Relaxed structures: Fm-3m HoAs(100) on P21/c As2S3(010)

9 cells of HoAs(100) on 3 of As2S3(010), with [011] along [001]; the film is strained by +0.5% and −2.4% in the plane and +0.5% along its normal. The learned potential PET-MAD placed the film on the substrate, for up to three pairs of terminations. DFT then relaxed up to 6 Å on each side of the interface, with the rest of the substrate held and the rest of the film rigid, and the same atoms of each slab alone.

The interface (84 As, 36 Ho and 72 S atoms), relaxed in r2SCAN+rVV10:
192
Lattice="4.1694 11.4716 0 -12.7733 0 0 0 0 43.2" pbc="T T F"
S -8.408 9.723 7.229
S -4.15 9.723 7.229
S 0.107 9.723 7.229
S -8.357 4.653 7.324
S -4.099 4.653 7.324
S 0.158 4.653 7.324
As -6.918 11.314 7.906
As -2.66 11.314 7.906
As 1.598 11.314 7.906
As -11.11 3.079 8.006
As -6.853 3.079 8.006
As -2.595 3.079 8.006
S -6.046 7.175 8.229
S -1.788 7.175 8.229
S 2.47 7.175 8.229
S -8.138 1.438 8.951
S -3.88 1.438 8.951
S 0.378 1.438 8.951
As -9.024 8.818 9.207
As -4.766 8.818 9.207
As -0.508 8.818 9.207
As -9.003 5.612 9.266
As -4.746 5.612 9.266
As -0.488 5.612 9.266
S -6.286 10.385 9.854
S -2.028 10.385 9.854
S 2.23 10.385 9.854
S -10.49 4.006 9.98
S -6.232 4.006 9.98
S -1.974 4.006 9.98
S -6.491 7.484 12.037
S -2.233 7.484 12.037
S 2.024 7.484 12.037
S -10.694 1.14 12.217
S -6.436 1.14 12.217
S -2.178 1.14 12.217
As -7.965 5.888 12.767
As -3.707 5.888 12.767
As 0.55 5.888 12.767
As -7.946 2.692 12.891
As -3.688 2.692 12.891
As 0.57 2.692 12.891
S -8.847 10.07 13.034
S -4.589 10.07 13.034
S -0.331 10.07 13.034
S -10.932 4.334 13.87
S -6.674 4.334 13.87
S -2.416 4.334 13.87
As -5.861 8.428 14.013
As -1.603 8.428 14.013
As 2.655 8.428 14.013
As -10.05 0.152 14.137
As -5.792 0.152 14.137
As -1.534 0.152 14.137
S -8.609 6.875 14.687
S -4.351 6.875 14.687
S -0.093 6.875 14.687
S -8.576 1.748 14.867
S -4.318 1.748 14.867
S -0.06 1.748 14.867
S -8.544 9.724 16.842
S -4.286 9.724 16.842
S -0.028 9.724 16.842
S -8.511 4.596 17.021
S -4.253 4.596 17.021
S 0.005 4.596 17.021
As -7.07 11.32 17.572
As -2.812 11.32 17.572
As 1.446 11.32 17.572
As -11.259 3.043 17.696
As -7.001 3.043 17.696
As -2.743 3.043 17.696
S -6.188 7.137 17.839
S -1.93 7.137 17.839
S 2.328 7.137 17.839
S -8.273 1.402 18.675
S -4.015 1.402 18.675
S 0.243 1.402 18.675
As -9.174 8.779 18.818
As -4.916 8.779 18.818
As -0.658 8.779 18.818
As -9.154 5.584 18.942
As -4.897 5.584 18.942
As -0.639 5.584 18.942
S -6.426 10.332 19.492
S -2.168 10.332 19.492
S 2.09 10.332 19.492
S -10.628 3.988 19.672
S -6.371 3.988 19.672
S -2.113 3.988 19.672
S -11.128 1.02 21.783
S -6.826 7.346 21.84
S 1.828 7.533 21.833
S -2.204 7.714 21.816
S -2.37 1.054 21.922
S -6.628 1.006 22.176
As -3.779 2.772 22.266
As -3.666 6.075 22.289
As 0.243 2.672 22.415
As 0.357 5.896 22.361
As -8.332 5.771 22.455
As -8.248 2.527 22.604
S -4.936 9.889 22.78
S -9.137 9.984 22.994
S -2.448 4.397 23.244
S -0.395 10.192 23.192
S -11.165 4.277 23.372
S -7.08 4.205 23.596
As -6.359 11.431 23.72
As -6.109 8.245 23.822
As -1.773 0.175 24
As 2.335 8.331 23.954
As -1.736 8.501 24.009
As -5.752 0.428 24.186
S -4.273 2.142 24.438
S -4.509 6.709 24.362
S -0.249 6.815 24.428
S -9.033 1.462 24.511
S -0.212 1.765 24.52
S -8.931 6.674 24.504
As -1.11 8.887 27.043
As -4.899 10.144 27.049
As 1.328 3.803 27.127
As -2.498 5.021 27.12
Ho -8.869 5.082 27.134
As 4.091 11.396 27.117
As -3.883 1.182 27.217
Ho -10.226 1.272 27.173
As -7.62 2.545 27.197
Ho -1.246 2.519 27.187
Ho -5.069 3.757 27.189
As -6.287 6.32 27.154
Ho 0.077 6.298 27.201
Ho -3.716 7.564 27.162
As 2.671 7.637 27.166
Ho -7.47 8.866 27.215
Ho 1.501 10.162 27.248
Ho -2.328 11.442 27.27
As -10.264 1.226 30.033
Ho -7.674 2.515 30.036
As -1.282 2.498 30.046
Ho 1.311 3.781 30.012
Ho -2.495 5.047 30.011
As -8.876 5.061 30.031
Ho -6.286 6.321 30.025
As -3.691 7.602 30.03
Ho 2.694 7.594 30.041
As -7.487 8.878 30.041
Ho -1.109 8.863 30.027
Ho -4.9 10.145 30.007
Ho 4.088 11.432 30.027
Ho -3.88 1.232 30.061
As -5.075 3.777 30.051
As 0.1 6.333 30.053
As 1.486 10.145 30.055
As -2.31 11.413 30.069
Ho -10.266 1.227 32.932
As -3.881 1.228 32.901
As -7.675 2.503 32.901
Ho -1.287 2.502 32.932
Ho -5.082 3.776 32.932
As 1.304 3.778 32.901
Ho -8.876 5.051 32.932
As -2.491 5.052 32.901
As -6.285 6.327 32.901
Ho 0.102 6.325 32.932
Ho -3.692 7.6 32.932
As 2.693 7.602 32.901
Ho -7.487 8.875 32.932
As -1.101 8.876 32.901
Ho 1.492 10.149 32.932
As -4.896 10.151 32.901
Ho -2.302 11.424 32.932
As 4.083 11.425 32.901
Ho -3.882 1.229 35.738
Ho -7.676 2.504 35.738
Ho 1.302 3.778 35.738
Ho -2.492 5.053 35.738
Ho -6.287 6.328 35.738
Ho 2.692 7.602 35.738
Ho -1.102 8.877 35.738
Ho -4.897 10.152 35.738
Ho 4.082 11.426 35.738
As -10.267 1.229 35.89
As -1.288 2.504 35.89
As -5.082 3.778 35.89
As -8.877 5.053 35.89
As 0.102 6.327 35.89
As -3.692 7.602 35.89
As -7.487 8.877 35.89
As 1.492 10.151 35.89
As -2.303 11.426 35.89

The strained slab of Fm-3m HoAs(100) alone (36 As and 36 Ho atoms), relaxed in r2SCAN+rVV10:
72
Lattice="4.1694 11.4716 0 -12.7733 0 0 0 0 22.4" pbc="T T F"
As -3.885 1.211 6.815
As -7.68 2.486 6.815
As 1.299 3.76 6.815
As -2.495 5.035 6.815
As -6.29 6.309 6.815
As 2.689 7.584 6.815
As -1.106 8.859 6.815
As -4.9 10.133 6.815
As 4.079 11.408 6.815
Ho -10.272 1.211 6.986
Ho -1.294 2.485 6.986
Ho -5.088 3.76 6.986
Ho -8.883 5.035 6.986
Ho 0.096 6.309 6.986
Ho -3.698 7.584 6.986
Ho -7.493 8.858 6.986
Ho 1.486 10.133 6.986
Ho -2.308 11.408 6.986
Ho -3.884 1.209 9.749
Ho -7.679 2.483 9.749
Ho 1.3 3.758 9.749
Ho -2.495 5.033 9.749
Ho -6.289 6.307 9.749
Ho 2.69 7.582 9.749
Ho -1.105 8.857 9.749
Ho -4.899 10.131 9.749
Ho 4.08 11.406 9.749
As -10.271 1.209 9.793
As -1.293 2.483 9.793
As -5.087 3.758 9.793
As -8.881 5.033 9.793
As 0.097 6.307 9.793
As -3.697 7.582 9.793
As -7.492 8.857 9.793
As 1.487 10.131 9.793
As -2.307 11.406 9.793
As -3.883 1.207 12.641
As -7.678 2.481 12.641
As 1.301 3.756 12.641
As -2.494 5.031 12.641
As -6.288 6.305 12.641
As 2.691 7.58 12.641
As -1.104 8.854 12.641
As -4.898 10.129 12.641
As 4.08 11.404 12.641
Ho -10.269 1.205 12.671
Ho -1.29 2.48 12.671
Ho -5.085 3.755 12.671
Ho -8.879 5.029 12.671
Ho 0.1 6.304 12.671
Ho -3.695 7.578 12.671
Ho -7.489 8.853 12.671
Ho 1.489 10.128 12.671
Ho -2.305 11.402 12.671
Ho -3.884 1.208 15.478
Ho -7.679 2.482 15.478
Ho 1.3 3.757 15.478
Ho -2.495 5.031 15.478
Ho -6.289 6.306 15.478
Ho 2.69 7.581 15.478
Ho -1.105 8.855 15.478
Ho -4.899 10.13 15.478
Ho 4.079 11.405 15.478
As -10.269 1.207 15.63
As -1.29 2.482 15.63
As -5.085 3.757 15.63
As -8.879 5.031 15.63
As 0.099 6.306 15.63
As -3.695 7.581 15.63
As -7.49 8.855 15.63
As 1.489 10.13 15.63
As -2.305 11.404 15.63
